Relaxed structures: P-62m Pd2Si(0001) on Pmc21 AlInN2(010) [wurtzite (10-10)]

1 cell of Pd2Si(0001) on 2 of AlInN2(010), with [11-20] along [10-1]; the film is strained by +1.7% and −4.1% in the plane and +2.5% along its normal. The learned potential PET-MAD placed the film on the substrate, for up to three pairs of terminations. DFT then relaxed up to 6 Å on each side of the interface, with the rest of the substrate held and the rest of the film rigid, and the same atoms of each slab alone.

The interface (16 Al, 16 In, 32 N, 24 Pd and 12 Si atoms), relaxed in r2SCAN+rVV10:
100
Lattice="3.288 5.3682 0 -3.288 5.3682 0 0 0 50.4" pbc="T T F"
N 0 3.134 7.54
N 0 8.502 7.54
In -0.002 5.17 7.699
In -0.002 10.538 7.699
Al -1.644 8.029 8.324
Al 1.644 8.029 8.324
N -1.646 6.151 8.563
N 1.642 6.151 8.563
N -1.645 3.475 10.088
N 1.643 3.475 10.088
Al -1.644 5.346 10.303
Al 1.644 5.346 10.303
N -0.001 0.509 11.119
N -0.001 5.878 11.119
In -0.001 2.694 11.183
In -0.001 8.062 11.183
In 0 5.364 13.214
In 0 10.732 13.214
N 0 3.183 13.293
N 0 8.551 13.293
Al -1.644 8.041 14.157
Al 1.644 8.041 14.157
N -1.644 6.165 14.309
N 1.644 6.165 14.309
N -1.644 3.481 15.853
N 1.644 3.481 15.853
Al -1.644 5.357 16.005
Al 1.644 5.357 16.005
N 0 0.499 16.869
In 0 2.68 16.948
N 0 5.867 16.869
In 0 8.048 16.948
In 0 5.364 18.976
In 0 10.732 18.976
N 0 3.183 19.055
N 0 8.551 19.055
Al -1.644 8.041 19.919
Al 1.644 8.041 19.919
N -1.644 6.165 20.071
N 1.644 6.165 20.071
N -1.644 3.481 21.615
N 1.644 3.481 21.615
Al -1.644 5.357 21.767
Al 1.644 5.357 21.767
N 0 0.499 22.631
N 0 5.867 22.631
In 0 2.68 22.711
In 0 8.048 22.711
In -3.281 5.376 24.743
In 0.016 5.352 24.727
N 0.002 3.176 24.811
N 0.002 8.566 24.811
Al -1.636 8.04 25.667
Al 1.639 8.043 25.674
N -1.614 6.168 25.815
N 1.639 6.168 25.838
N -1.639 3.5 27.356
N 1.606 3.502 27.354
Al -1.642 5.38 27.512
Al 1.67 5.381 27.544
N 0.032 0.498 28.338
In -0.03 2.644 28.5
N 0.009 5.915 28.452
In -0.037 8.284 28.559
Si -0.025 5.518 30.161
Pd -2.642 5.199 30.422
Pd 1.361 3.551 30.622
Pd 1.456 7.613 30.653
Si 0.172 1.892 32.098
Pd -0.777 6.87 32.055
Pd -0.76 4.14 32.226
Si 0.101 9.112 32.251
Pd 1.835 5.559 32.37
Pd 1.289 3.286 33.947
Pd -2.477 5.548 34.02
Si 0.082 5.528 33.998
Pd 1.22 7.754 33.991
Si 0.132 1.918 35.778
Pd -0.762 4.107 35.776
Pd 1.831 5.515 35.775
Pd -0.762 6.937 35.776
Si 0.138 9.12 35.774
Pd 1.336 3.362 37.565
Pd -2.501 5.529 37.566
Si 0.107 5.523 37.565
Pd 1.362 7.665 37.564
Si 0.124 1.92 39.288
Pd -0.768 4.109 39.349
Pd 1.817 5.516 39.34
Pd -0.764 6.937 39.348
Si 0.126 9.121 39.274
Pd 1.328 3.404 41.118
Pd -2.499 5.521 41.088
Pd 1.334 7.635 41.116
Si 0.066 5.52 41.198
Si 0.084 1.926 42.629
Si 0.082 9.113 42.62
Pd -0.848 4.067 42.891
Pd 1.838 5.52 42.882
Pd -0.844 6.97 42.889

The strained slab of P-62m Pd2Si(0001) alone (24 Pd and 12 Si atoms), relaxed in r2SCAN+rVV10:
36
Lattice="3.288 5.3682 0 -3.288 5.3682 0 0 0 25.6" pbc="T T F"
Si 0.121 5.521 6.581
Pd 1.378 3.452 6.688
Pd -2.396 5.525 6.687
Pd 1.383 7.585 6.687
Si 0.164 1.92 8.194
Si 0.164 9.122 8.185
Pd -0.745 4.092 8.373
Pd 1.876 5.519 8.414
Pd -0.739 6.952 8.375
Si 0.118 5.52 10.142
Pd 1.288 3.323 10.158
Pd -2.483 5.523 10.151
Pd 1.299 7.71 10.16
Si 0.133 1.919 11.919
Pd -0.76 4.108 11.918
Pd 1.833 5.516 11.916
Pd -0.761 6.938 11.918
Si 0.14 9.12 11.916
Pd 1.337 3.362 13.707
Pd -2.499 5.529 13.707
Si 0.109 5.523 13.707
Pd 1.364 7.666 13.706
Si 0.125 1.92 15.429
Si 0.128 9.121 15.416
Pd -0.766 4.109 15.491
Pd 1.819 5.517 15.482
Pd -0.762 6.938 15.49
Pd -2.497 5.522 17.23
Pd 1.33 3.405 17.259
Si 0.068 5.521 17.34
Pd 1.336 7.635 17.257
Si 0.086 1.927 18.77
Si 0.083 9.113 18.761
Pd -0.847 4.068 19.032
Pd 1.839 5.52 19.024
Pd -0.842 6.97 19.031

The interface (16 Al, 16 In, 32 N, 24 Pd and 12 Si atoms), relaxed in r2SCAN+rVV10:
100
Lattice="3.288 5.3682 0 -3.288 5.3682 0 0 0 50.4" pbc="T T F"
N 0 3.134 7.438
N 0 8.502 7.438
In -0.002 5.17 7.596
In -0.002 10.538 7.596
Al -1.644 8.029 8.221
Al 1.644 8.029 8.221
N -1.646 6.151 8.46
N 1.642 6.151 8.46
N -1.645 3.475 9.986
N 1.643 3.475 9.986
Al -1.644 5.346 10.201
Al 1.644 5.346 10.201
N -0.001 0.509 11.016
N -0.001 5.878 11.016
In -0.001 2.694 11.08
In -0.001 8.062 11.08
In 0 5.364 13.111
In 0 10.732 13.111
N 0 3.183 13.19
N 0 8.551 13.19
Al -1.644 8.041 14.054
Al 1.644 8.041 14.054
N -1.644 6.165 14.206
N 1.644 6.165 14.206
N -1.644 3.481 15.75
N 1.644 3.481 15.75
Al -1.644 5.357 15.903
Al 1.644 5.357 15.903
N 0 0.499 16.766
In 0 2.68 16.846
N 0 5.867 16.766
In 0 8.048 16.846
In 0 5.364 18.873
In 0 10.732 18.873
N 0 3.183 18.953
N 0 8.551 18.953
Al -1.644 8.041 19.816
Al 1.644 8.041 19.816
N -1.644 6.165 19.969
N 1.644 6.165 19.969
N -1.644 3.481 21.512
N 1.644 3.481 21.512
Al -1.644 5.357 21.665
Al 1.644 5.357 21.665
N 0 0.499 22.528
N 0 5.867 22.528
In 0 2.68 22.608
In 0 8.048 22.608
In 0.005 0.013 24.646
In -0.008 5.35 24.624
N 0.01 3.172 24.71
N 0.01 8.569 24.702
Al -1.621 8.041 25.565
Al 1.644 8.041 25.56
N -1.624 6.168 25.748
N 1.618 6.169 25.712
N -1.603 3.498 27.248
N 1.668 3.502 27.246
Al 1.652 5.376 27.409
Al -1.653 5.372 27.46
N -0.027 0.484 28.219
In 0.055 2.638 28.336
N 0.012 5.904 28.382
In 0.05 8.24 28.444
Si 0.12 5.606 30.136
Pd 2.568 5.93 30.385
Pd -0.98 3.497 30.615
Pd -1.514 7.48 30.581
Si -0.013 9.207 31.175
Si -0.017 1.987 32.239
Pd 1.143 4.308 32.223
Pd 0.723 7.168 32.249
Pd -1.869 5.365 32.342
Pd -0.842 3.404 34.028
Pd -1.522 7.473 34.041
Pd 2.495 5.951 34.083
Si 0.103 9.159 34.12
Si 0.044 5.626 34.168
Si 0.054 2.03 35.839
Pd 1.282 4.191 35.839
Pd -1.979 5.255 35.838
Pd 0.733 7.392 35.839
Pd -0.815 3.445 37.629
Si 0.078 5.634 37.631
Pd 2.472 5.983 37.629
Pd -1.511 7.405 37.627
Si 0.085 9.169 37.627
Si 0.07 2.029 39.39
Pd 1.271 4.211 39.38
Pd -2.002 5.226 39.378
Pd 0.725 7.399 39.389
Pd -0.798 3.454 41.148
Pd 2.495 5.969 41.146
Pd -1.479 7.404 41.147
Si 0.096 5.633 41.331
Si 0.1 9.164 41.352
Pd 1.302 4.115 42.843
Pd -1.971 5.324 42.843
Pd 0.856 7.389 42.854
Si 0.052 2.029 42.975

The strained slab of P-62m Pd2Si(0001) alone (24 Pd and 12 Si atoms), relaxed in r2SCAN+rVV10:
36
Lattice="3.288 5.3682 0 -3.288 5.3682 0 0 0 25.6" pbc="T T F"
Pd -0.89 3.49 6.569
Pd 2.393 5.952 6.57
Pd -1.481 7.401 6.59
Si 0.035 9.184 6.836
Si 0.034 5.623 6.862
Si 0.025 2.035 8.266
Pd 1.292 4.156 8.333
Pd -2.01 5.274 8.332
Pd 0.739 7.412 8.366
Pd -0.803 3.449 10.101
Pd 2.485 5.988 10.102
Pd -1.511 7.404 10.104
Si 0.083 5.635 10.204
Si 0.083 9.172 10.221
Si 0.064 2.033 11.895
Pd 1.293 4.194 11.895
Pd -1.969 5.259 11.894
Pd 0.744 7.396 11.895
Pd -0.805 3.448 13.685
Si 0.089 5.638 13.687
Pd 2.483 5.987 13.685
Pd -1.5 7.409 13.683
Si 0.095 9.172 13.683
Si 0.08 2.033 15.446
Pd 1.282 4.215 15.436
Pd -1.991 5.23 15.434
Pd 0.736 7.402 15.445
Pd -0.788 3.457 17.204
Pd 2.506 5.973 17.202
Pd -1.468 7.407 17.203
Si 0.106 5.637 17.388
Si 0.11 9.168 17.408
Pd 1.313 4.119 18.899
Pd -1.961 5.327 18.899
Pd 0.867 7.392 18.91
Si 0.063 2.032 19.031
